Relaxed structures: P4/mmm TiAlN2(001) [rock salt (100)] on R-3m B13C2(01-15)

6 cells of TiAlN2(001) on 1 of B13C2(01-15), with [010] along [2-1-10]; the film is strained by +3.6% and −3.5% in the plane and +0.1% along its normal. The learned potential PET-MAD placed the film on the substrate, for up to three pairs of terminations. DFT then relaxed up to 6 Å on each side of the interface, with the rest of the substrate held and the rest of the film rigid, and the same atoms of each slab alone.

The interface (18 Al, 65 B, 10 C, 36 N and 18 Ti atoms), relaxed in r2SCAN+rVV10:
147
Lattice="5.6441 0 0 2.822 9.0871 0 0 0 35.84" pbc="T T F"
B 4.76 5.888 6.803
B 6.388 5.89 6.825
B 5.743 2.868 7.16
B 5.572 7.234 7.21
B 5.576 4.476 7.318
B 4.873 1.54 7.504
B 5.497 0.098 7.601
B 0.948 1.572 7.618
B 1.945 2.918 7.687
B 4.098 6.911 8.037
B 7.048 6.93 8.039
B 4.049 5.039 8.146
C 2.758 7.771 8.087
C 2.693 4.167 8.202
B 7.067 5.129 8.221
B 2.031 1.5 8.942
B 3.79 1.495 8.902
B 5.584 7.606 8.905
B 5.566 4.657 9.119
B 2.839 3.034 9.357
B 2.807 8.224 9.497
B 2.852 0.094 9.592
B 4.654 6.134 9.551
B 6.487 6.16 9.573
C 5.65 3.405 10.132
B 4.292 2.557 10.239
B 1.381 2.575 10.285
B 1.387 0.816 10.47
B 4.285 0.804 10.468
C 0.021 0.036 10.61
B 3.713 6.259 11.012
B 7.52 6.264 11.009
B 2.827 3.265 11.112
B 2.822 0.334 11.352
B 5.644 4.059 11.421
B 2.822 7.784 11.491
B 2.822 4.881 11.734
B 1.929 1.851 11.794
B 3.715 1.851 11.794
C 5.644 8.128 12.299
B 4.263 7.291 12.389
B 7.018 7.294 12.396
B 4.26 5.539 12.582
B 7.015 5.54 12.585
C 5.638 4.702 12.704
B 0.906 1.936 13.218
B 4.733 1.943 13.219
B 2.818 7.968 13.271
B 2.816 5.067 13.485
B 5.639 8.781 13.569
B 5.64 3.445 13.692
B 5.639 0.515 13.877
B 3.728 6.55 13.95
B 7.551 6.55 13.953
C 2.818 3.754 14.414
B 1.444 2.961 14.589
B 4.193 2.961 14.59
B 1.451 1.206 14.746
B 4.184 1.206 14.745
C 2.817 0.371 14.843
B 4.759 6.651 15.346
B 6.521 6.651 15.348
B 5.64 3.63 15.548
B 5.639 0.746 15.673
B 2.817 4.409 15.664
B 5.64 8.217 15.852
B 0.925 2.176 16.122
B 4.71 2.176 16.122
B 5.641 5.296 16.235
C 2.818 8.439 16.325
B 4.14 7.774 16.509
B 7.14 7.774 16.51
C 2.818 5.25 16.793
B 4.176 6.015 17.038
B 7.104 6.015 17.039
Ti 2.814 1.899 18.096
Ti 5.637 1.858 18.176
Ti 5.639 8.04 18.253
Ti 5.639 4.833 18.435
Ti 2.817 7.972 18.448
N 1.425 0.42 18.711
N 4.208 0.419 18.711
Ti 2.818 4.731 18.671
N 4.259 6.359 18.686
N 7.018 6.36 18.685
N 1.416 3.343 18.766
N 4.216 3.343 18.767
Al 1.419 0.393 20.613
Al 4.213 0.393 20.613
Al 4.248 6.429 20.646
Al 7.03 6.429 20.645
Al 1.388 3.298 20.696
Al 4.245 3.298 20.696
N 2.817 7.919 20.723
N 2.816 1.866 20.823
N 5.638 1.854 20.804
N 2.816 4.934 20.801
N 5.638 4.891 20.768
N 5.639 7.912 20.751
Ti 2.815 1.854 22.832
Ti 5.638 1.851 22.836
Ti 2.817 4.904 22.815
Ti 5.639 4.904 22.801
Ti 2.816 7.928 22.804
Ti 5.638 7.93 22.808
N 1.405 0.345 22.877
N 4.228 0.345 22.878
N 1.404 3.38 22.867
N 4.228 3.38 22.867
N 4.228 6.417 22.868
N 7.048 6.417 22.868
Al 1.405 0.352 24.932
Al 4.227 0.352 24.932
N 2.816 1.866 24.932
N 5.638 1.866 24.932
Al 1.405 3.381 24.932
Al 4.227 3.381 24.932
N 2.816 4.896 24.932
N 5.638 4.896 24.932
Al 4.227 6.41 24.932
Al 7.049 6.41 24.932
N 2.816 7.925 24.932
N 5.638 7.925 24.932
N 1.405 0.352 27.006
N 4.227 0.352 27.006
Ti 2.816 1.866 27.014
Ti 5.638 1.866 27.014
N 1.405 3.381 27.006
N 4.227 3.381 27.006
Ti 2.816 4.895 27.014
Ti 5.638 4.895 27.014
N 4.227 6.41 27.006
N 7.049 6.41 27.006
Ti 2.816 7.924 27.014
Ti 5.638 7.924 27.014
Al 1.404 0.355 29.08
Al 4.226 0.355 29.08
Al 1.404 3.384 29.08
Al 4.226 3.384 29.08
Al 4.226 6.413 29.08
Al 7.048 6.413 29.08
N 2.812 1.866 29.166
N 5.634 1.866 29.166
N 2.812 4.895 29.166
N 5.634 4.895 29.166
N 2.812 7.924 29.166
N 5.634 7.924 29.166

The slab of R-3m B13C2(01-15) alone (65 B and 10 C atoms), relaxed in r2SCAN+rVV10:
75
Lattice="5.6441 0 0 2.822 9.0871 0 0 0 24" pbc="T T F"
B 4.76 5.888 6.914
B 6.388 5.89 6.937
B 5.743 2.868 7.272
B 5.572 7.234 7.322
B 5.576 4.476 7.429
B 4.873 1.54 7.616
B 5.497 0.098 7.713
B 0.948 1.572 7.729
B 1.945 2.918 7.799
B 4.098 6.911 8.148
B 7.048 6.93 8.151
C 2.758 7.771 8.199
C 2.693 4.167 8.313
B 4.049 5.039 8.258
B 7.067 5.129 8.333
B 3.79 1.495 9.014
B 5.584 7.606 9.017
B 2.031 1.5 9.054
B 5.566 4.657 9.231
B 2.839 3.034 9.469
B 2.807 8.224 9.609
B 2.852 0.094 9.703
B 4.654 6.134 9.662
B 6.487 6.16 9.685
C 5.65 3.405 10.244
B 1.381 2.575 10.397
B 4.292 2.557 10.351
B 1.387 0.816 10.582
B 4.285 0.804 10.579
C 0.021 0.036 10.722
B 3.713 6.259 11.124
B 7.52 6.264 11.121
B 2.827 3.265 11.224
B 2.822 0.334 11.463
B 5.644 4.059 11.533
B 2.822 7.784 11.603
B 2.822 4.881 11.846
B 1.929 1.851 11.906
B 3.715 1.851 11.906
C 5.644 8.128 12.411
B 4.263 7.296 12.482
B 7.019 7.3 12.489
B 4.263 5.54 12.694
B 7.012 5.54 12.697
C 5.638 4.713 12.807
B 0.909 1.926 13.335
B 4.734 1.93 13.334
B 2.818 7.977 13.367
B 2.816 5.069 13.622
B 5.639 8.74 13.713
B 5.642 3.428 13.762
B 5.643 0.509 14.015
B 3.699 6.57 14.023
B 7.581 6.57 14.023
B 1.477 2.97 14.693
B 4.164 2.969 14.694
C 2.821 3.855 14.707
B 1.461 1.174 14.881
B 4.179 1.172 14.88
C 2.819 0.339 15.005
B 4.787 6.586 15.365
B 6.498 6.586 15.368
B 5.642 3.597 15.568
B 5.643 8.04 15.732
B 5.642 0.686 15.848
B 2.822 4.593 15.984
B 0.806 2.2 16.087
B 4.834 2.199 16.087
B 5.643 5.217 16.232
B 4.027 7.571 16.558
B 7.259 7.569 16.561
C 2.822 8.403 16.648
B 4.233 5.801 16.934
B 7.054 5.802 16.936
C 2.821 5.418 17.194

The strained slab of P4/mmm TiAlN2(001) [rock salt (100)] alone (18 Al, 36 N and 18 Ti atoms), relaxed in r2SCAN+rVV10:
72
Lattice="5.6441 0 0 2.822 9.0871 0 0 0 24" pbc="T T F"
N 1.407 0.409 6.738
N 4.229 0.409 6.738
N 1.407 3.438 6.738
N 4.229 3.438 6.738
N 4.229 6.467 6.738
N 7.051 6.467 6.738
Ti 2.818 1.924 6.78
Ti 5.64 1.924 6.78
Ti 2.818 4.953 6.78
Ti 5.64 4.953 6.78
Ti 2.818 7.982 6.78
Ti 5.64 7.982 6.78
Al 1.407 0.409 8.815
Al 4.229 0.409 8.815
N 2.819 1.924 8.805
N 5.639 1.924 8.805
Al 1.407 3.438 8.815
Al 4.229 3.438 8.815
N 2.817 4.953 8.805
N 5.641 4.953 8.805
Al 4.229 6.467 8.815
Al 7.051 6.467 8.815
N 2.818 7.982 8.805
N 5.64 7.982 8.805
N 1.408 0.409 10.89
N 4.23 0.409 10.89
Ti 2.819 1.924 10.903
Ti 5.641 1.924 10.903
N 1.408 3.438 10.89
N 4.23 3.438 10.89
Ti 2.819 4.953 10.903
Ti 5.641 4.953 10.903
N 4.23 6.467 10.89
N 7.052 6.467 10.89
Ti 2.819 7.982 10.903
Ti 5.641 7.982 10.903
Al 1.408 0.409 12.987
Al 4.23 0.409 12.987
N 2.819 1.923 12.987
N 5.641 1.923 12.987
Al 1.408 3.438 12.987
Al 4.23 3.438 12.987
N 2.819 4.953 12.987
N 5.641 4.953 12.987
Al 4.23 6.467 12.987
Al 7.052 6.467 12.987
N 2.819 7.981 12.987
N 5.641 7.981 12.987
N 1.408 0.409 15.061
N 4.23 0.409 15.061
Ti 2.819 1.923 15.068
Ti 5.641 1.923 15.068
N 1.408 3.438 15.061
N 4.23 3.438 15.061
Ti 2.819 4.952 15.068
Ti 5.641 4.952 15.068
N 4.23 6.467 15.061
N 7.052 6.467 15.061
Ti 2.819 7.981 15.068
Ti 5.641 7.981 15.068
Al 1.407 0.412 17.134
Al 4.229 0.412 17.134
Al 1.407 3.441 17.134
Al 4.229 3.441 17.134
Al 4.229 6.47 17.134
Al 7.051 6.47 17.134
N 2.815 1.923 17.221
N 5.637 1.923 17.221
N 2.815 4.952 17.221
N 5.637 4.952 17.221
N 2.815 7.981 17.221
N 5.637 7.981 17.221

The interface (18 Al, 65 B, 10 C, 36 N and 18 Ti atoms), relaxed in r2SCAN+rVV10:
147
Lattice="5.6441 0 0 2.822 9.0871 0 0 0 35.84" pbc="T T F"
C 2.824 7.525 6.749
B 4.179 7.016 7.066
B 7.114 7.008 7.067
C 2.821 4.417 7.269
B 4.095 5.149 7.342
B 7.19 5.152 7.335
B 5.647 7.592 7.696
B 2.015 1.51 7.799
B 3.628 1.509 7.794
B 2.82 8.49 7.828
B 2.821 3.012 8.002
B 5.643 4.71 8.025
B 2.82 0.097 8.316
B 4.8 6.199 8.463
B 6.49 6.197 8.465
C 5.643 3.348 8.892
B 1.35 2.541 8.989
B 4.291 2.539 8.984
B 1.346 0.764 9.21
B 4.295 0.763 9.207
C 2.821 9.013 9.203
B 2.822 3.22 9.826
B 1.944 6.253 9.801
B 3.702 6.253 9.801
B 2.822 0.292 10.107
B 5.638 4.107 10.127
B 2.822 7.746 10.195
B 1.932 1.809 10.524
B 3.713 1.81 10.524
B 2.823 4.832 10.474
C 5.643 8.099 11.045
B 4.265 7.285 11.132
B 7.022 7.285 11.134
B 4.276 5.526 11.335
B 7.012 5.526 11.335
C 5.644 4.696 11.438
B 0.893 1.885 11.943
B 4.751 1.885 11.943
B 2.822 7.942 12.003
B 2.822 5.039 12.246
B 5.644 8.764 12.315
B 5.644 3.402 12.385
B 5.646 0.464 12.619
B 7.557 6.548 12.698
B 3.709 6.552 12.699
B 1.451 2.932 13.275
B 4.204 2.929 13.282
C 2.83 3.774 13.272
B 1.454 1.154 13.49
B 4.212 1.155 13.47
C 2.833 0.324 13.607
B 6.546 6.643 14.116
B 4.685 6.666 14.119
B 5.66 3.613 14.155
B 5.656 0.671 14.389
B 2.795 4.286 14.631
B 5.621 8.144 14.577
B 0.939 2.196 14.829
B 4.804 2.208 14.794
B 5.616 5.233 14.815
B 7.099 7.677 15.515
B 4.121 7.741 15.558
C 2.749 8.627 15.61
B 4.17 5.945 15.672
B 7.055 5.896 15.672
C 2.81 5.093 15.87
B 5.263 1.092 16.16
B 1.996 2.199 16.173
B 3.88 2.157 16.24
B 5.627 8.327 16.316
B 2.897 3.577 16.446
B 5.592 5.432 16.544
B 2.879 0.874 16.666
B 4.736 6.938 17.074
B 6.538 6.921 17.052
Ti 2.865 8.689 17.943
Ti 2.958 5.169 18.081
Ti 5.671 2.364 18.177
Ti 2.872 2.393 18.345
N 4.225 6.976 18.516
N 7.146 6.966 18.47
Ti 5.756 5.262 18.633
Ti 5.681 8.696 18.557
N 1.371 0.891 18.815
N 4.353 0.883 18.824
N 1.462 3.922 18.791
N 4.322 3.901 18.863
Al 4.237 6.966 20.529
Al 7.138 6.972 20.539
Al 1.418 0.911 20.703
Al 4.31 0.91 20.709
Al 1.489 3.879 20.707
Al 4.267 3.885 20.733
N 5.687 8.441 20.732
N 2.864 2.393 20.801
N 5.698 2.418 20.84
N 2.864 5.483 20.768
N 5.686 5.535 20.783
N 2.864 8.4 20.819
Ti 2.866 2.405 22.841
Ti 5.69 2.406 22.841
Ti 2.866 5.469 22.812
Ti 5.69 5.471 22.821
Ti 2.866 8.439 22.822
Ti 5.686 8.446 22.822
N 1.455 0.881 22.878
N 4.277 0.883 22.874
N 1.458 3.938 22.868
N 4.276 3.937 22.864
N 4.278 6.955 22.933
N 7.098 6.956 22.93
Al 1.455 0.897 24.951
Al 4.277 0.897 24.951
N 2.866 2.411 24.951
N 5.688 2.411 24.951
Al 1.455 3.926 24.951
Al 4.277 3.926 24.951
N 2.866 5.44 24.951
N 5.688 5.44 24.951
Al 4.277 6.955 24.951
Al 7.099 6.955 24.951
N 2.866 8.469 24.951
N 5.688 8.469 24.951
N 1.454 0.896 27.025
N 4.276 0.896 27.025
Ti 2.865 2.411 27.032
Ti 5.687 2.411 27.032
N 1.454 3.925 27.025
N 4.276 3.925 27.025
Ti 2.865 5.44 27.032
Ti 5.687 5.44 27.032
N 4.276 6.954 27.025
N 7.098 6.954 27.025
Ti 2.865 8.469 27.032
Ti 5.687 8.469 27.032
Al 1.453 0.9 29.099
Al 4.275 0.9 29.099
Al 1.453 3.929 29.099
Al 4.275 3.929 29.099
Al 4.275 6.958 29.099
Al 7.097 6.958 29.099
N 2.861 2.411 29.185
N 5.683 2.411 29.185
N 2.861 5.44 29.185
N 5.683 5.44 29.185
N 2.861 8.469 29.185
N 5.683 8.469 29.185

The slab of R-3m B13C2(01-15) alone (65 B and 10 C atoms), relaxed in r2SCAN+rVV10:
75
Lattice="5.6441 0 0 2.822 9.0871 0 0 0 24" pbc="T T F"
C 2.824 7.525 6.912
B 4.179 7.016 7.229
B 7.114 7.008 7.23
C 2.821 4.417 7.432
B 4.095 5.149 7.505
B 7.19 5.152 7.498
B 5.647 7.592 7.859
B 2.015 1.51 7.963
B 3.628 1.509 7.957
B 2.82 8.49 7.992
B 2.821 3.012 8.165
B 5.643 4.71 8.188
B 2.82 0.097 8.479
B 4.8 6.199 8.626
B 6.49 6.197 8.628
B 4.291 2.539 9.147
C 5.643 3.348 9.055
B 1.35 2.541 9.152
B 1.346 0.764 9.374
B 4.295 0.763 9.371
C 2.821 9.013 9.367
B 2.822 3.22 9.989
B 1.944 6.253 9.964
B 3.702 6.253 9.964
B 2.822 0.292 10.27
B 5.638 4.107 10.29
B 2.822 7.746 10.358
B 2.823 4.832 10.638
B 1.932 1.809 10.688
B 3.713 1.81 10.687
C 5.643 8.099 11.208
B 4.265 7.285 11.295
B 7.022 7.285 11.297
B 4.276 5.526 11.498
B 7.012 5.526 11.498
C 5.644 4.696 11.601
B 0.893 1.885 12.106
B 4.751 1.885 12.106
B 2.822 7.942 12.166
B 2.822 5.039 12.409
B 5.644 3.402 12.548
B 5.644 8.764 12.479
B 5.641 0.467 12.81
B 3.707 6.549 12.872
B 7.541 6.542 12.873
C 2.846 3.713 13.334
B 1.457 2.928 13.439
B 4.219 2.92 13.436
B 4.204 1.167 13.638
B 1.471 1.173 13.68
C 2.833 0.323 13.777
B 5.675 3.625 14.308
B 6.502 6.632 14.299
B 4.67 6.661 14.316
B 2.816 4.581 14.453
B 5.655 0.704 14.59
B 5.586 8.117 14.751
B 4.846 2.245 15.001
B 0.944 2.253 14.994
B 5.594 5.197 14.975
B 7.074 7.653 15.675
C 2.714 8.635 15.739
B 4.119 5.885 15.847
B 4.061 7.742 15.754
C 2.765 5.02 15.864
B 7.043 5.861 15.851
B 2.727 3.569 16.237
B 4.717 0.717 16.259
B 3.727 2.122 16.279
B 2.09 2.104 16.406
B 5.6 8.284 16.55
B 5.579 5.56 16.696
B 2.932 0.797 16.782
B 4.78 6.885 17.095
B 6.387 6.877 17.078

The interface (18 Al, 65 B, 10 C, 36 N and 18 Ti atoms), relaxed in r2SCAN+rVV10:
147
Lattice="5.6441 0 0 2.822 9.0871 0 0 0 35.84" pbc="T T F"
C 2.824 7.525 6.792
B 4.179 7.016 7.109
B 7.114 7.008 7.11
C 2.821 4.417 7.312
B 4.095 5.149 7.385
B 7.19 5.152 7.378
B 5.647 7.592 7.739
B 2.015 1.51 7.842
B 3.628 1.509 7.837
B 2.82 8.49 7.872
B 2.821 3.012 8.045
B 5.643 4.71 8.068
B 2.82 0.097 8.359
B 4.8 6.199 8.506
B 6.49 6.197 8.508
C 5.643 3.348 8.935
B 1.35 2.541 9.032
B 4.291 2.539 9.027
C 2.821 9.013 9.246
B 1.346 0.764 9.254
B 4.295 0.763 9.251
B 1.944 6.253 9.844
B 3.702 6.253 9.844
B 2.822 3.22 9.869
B 2.822 0.292 10.15
B 5.638 4.107 10.17
B 2.822 7.746 10.238
B 2.823 4.832 10.518
B 1.932 1.809 10.568
B 3.713 1.81 10.567
C 5.643 8.099 11.088
B 4.265 7.285 11.175
B 7.022 7.285 11.177
B 4.276 5.526 11.378
B 7.012 5.526 11.378
C 5.644 4.696 11.481
B 0.893 1.885 11.986
B 4.751 1.885 11.986
B 2.822 7.942 12.046
B 2.822 5.039 12.289
B 5.644 3.402 12.428
B 5.644 8.764 12.358
B 5.645 0.467 12.644
B 3.703 6.551 12.73
B 7.547 6.55 12.762
B 4.213 2.924 13.335
C 2.842 3.766 13.3
B 1.46 2.927 13.354
B 1.472 1.157 13.529
B 4.208 1.154 13.49
C 2.837 0.314 13.653
B 5.673 3.612 14.22
B 6.509 6.64 14.203
B 4.643 6.66 14.158
B 5.663 0.648 14.373
B 2.749 4.413 14.582
B 5.558 8.134 14.644
B 4.814 2.196 14.833
B 1.01 2.145 14.934
B 5.561 5.229 14.859
B 4.033 7.723 15.551
B 6.988 7.675 15.637
C 2.681 8.591 15.592
B 4.059 5.913 15.664
B 6.971 5.877 15.793
C 2.712 4.988 15.926
B 5.106 0.939 15.977
B 2.123 2.147 16.392
B 3.992 2.173 16.351
B 5.481 8.314 16.426
B 5.481 5.49 16.589
B 2.826 3.609 16.822
B 2.947 0.796 17.035
B 4.513 6.874 17.052
B 6.294 6.884 17.121
Al 4.893 3.994 17.693
Al 5.167 1.589 18.14
N 3.731 6.902 18.449
N 3.132 3.866 18.452
Al 2.037 2.198 18.585
Al 2.389 5.55 18.599
N 6.695 6.935 18.621
N 3.599 0.67 18.672
Al 5.1 8.289 18.743
N 0.841 0.497 18.829
N 6.041 3.14 18.803
Al 8.019 8.23 18.811
Ti 6.344 3.651 20.647
Ti 3.593 3.699 20.705
N 2.202 5.202 20.72
Ti 6.437 6.661 20.74
Ti 3.633 0.706 20.8
N 2.186 2.184 20.806
Ti 3.698 6.68 20.817
N 5.059 8.225 20.826
N 7.868 8.213 20.837
Ti 0.784 0.678 20.852
N 5.028 5.173 20.89
N 4.986 2.152 21.02
N 0.805 0.627 22.927
N 3.599 0.633 22.907
Al 2.189 2.201 22.871
Al 5.01 2.18 22.923
N 3.577 3.699 22.874
N 6.439 3.686 22.897
Al 2.191 5.178 22.866
Al 5.031 5.165 22.878
N 3.618 6.701 22.887
N 6.454 6.7 22.877
Al 5.045 8.221 22.881
Al 7.849 8.205 22.868
Ti 0.789 0.645 24.984
Ti 3.611 0.645 24.984
N 2.2 2.16 24.984
N 5.022 2.16 24.984
Ti 3.611 3.675 24.984
Ti 6.433 3.675 24.984
N 2.2 5.189 24.984
N 5.022 5.189 24.984
Ti 3.611 6.704 24.984
Ti 6.433 6.704 24.984
N 5.022 8.218 24.984
N 7.844 8.218 24.984
N 0.788 0.645 27.059
N 3.61 0.645 27.059
Al 2.2 2.16 27.06
Al 5.022 2.16 27.06
N 3.61 3.674 27.059
N 6.432 3.674 27.059
Al 2.2 5.189 27.06
Al 5.022 5.189 27.06
N 3.61 6.703 27.059
N 6.432 6.703 27.059
Al 5.022 8.218 27.06
Al 7.844 8.218 27.06
Ti 0.784 0.645 29.064
Ti 3.606 0.645 29.064
N 2.195 2.16 29.11
N 5.017 2.16 29.11
Ti 3.606 3.674 29.064
Ti 6.428 3.674 29.064
N 2.195 5.189 29.11
N 5.017 5.189 29.11
Ti 3.606 6.703 29.064
Ti 6.428 6.703 29.064
N 5.017 8.218 29.11
N 7.839 8.218 29.11

The strained slab of P4/mmm TiAlN2(001) [rock salt (100)] alone (18 Al, 36 N and 18 Ti atoms), relaxed in r2SCAN+rVV10:
72
Lattice="5.6441 0 0 2.822 9.0871 0 0 0 24" pbc="T T F"
N 0.784 0.668 6.742
N 3.606 0.668 6.742
N 3.606 3.697 6.742
N 6.428 3.697 6.742
N 3.606 6.726 6.742
N 6.428 6.726 6.742
Al 2.195 2.183 6.851
Al 5.017 2.183 6.851
Al 2.195 5.212 6.851
Al 5.017 5.212 6.851
Al 5.017 8.241 6.851
Al 7.839 8.241 6.851
Ti 0.784 0.668 8.902
Ti 3.606 0.668 8.902
N 2.195 2.183 8.9
N 5.017 2.183 8.9
Ti 3.606 3.697 8.902
Ti 6.428 3.697 8.902
N 2.195 5.212 8.9
N 5.017 5.212 8.9
Ti 3.606 6.726 8.902
Ti 6.428 6.726 8.902
N 5.017 8.241 8.9
N 7.839 8.241 8.9
N 0.784 0.668 11.002
N 3.606 0.668 11.002
Al 2.195 2.183 10.995
Al 5.017 2.183 10.995
N 3.606 3.697 11.002
N 6.428 3.697 11.002
Al 2.195 5.212 10.995
Al 5.017 5.212 10.995
N 3.606 6.726 11.002
N 6.428 6.726 11.002
Al 5.017 8.241 10.995
Al 7.839 8.241 10.995
Ti 0.784 0.668 13.091
Ti 3.606 0.668 13.091
N 2.195 2.183 13.091
N 5.017 2.183 13.091
Ti 3.606 3.697 13.091
Ti 6.428 3.697 13.091
N 2.195 5.212 13.091
N 5.017 5.212 13.091
Ti 3.606 6.726 13.091
Ti 6.428 6.726 13.091
N 5.017 8.241 13.091
N 7.839 8.241 13.091
N 0.783 0.668 15.167
N 3.605 0.668 15.167
Al 2.195 2.183 15.168
Al 5.017 2.183 15.168
N 3.605 3.697 15.167
N 6.427 3.697 15.167
Al 2.195 5.212 15.168
Al 5.017 5.212 15.168
N 3.605 6.726 15.167
N 6.427 6.726 15.167
Al 5.017 8.241 15.168
Al 7.839 8.241 15.168
Ti 0.779 0.668 17.171
Ti 3.601 0.668 17.171
N 2.19 2.183 17.217
N 5.012 2.183 17.217
Ti 3.601 3.697 17.171
Ti 6.423 3.697 17.171
N 2.19 5.212 17.217
N 5.012 5.212 17.217
Ti 3.601 6.726 17.171
Ti 6.423 6.726 17.171
N 5.012 8.241 17.217
N 7.834 8.241 17.217
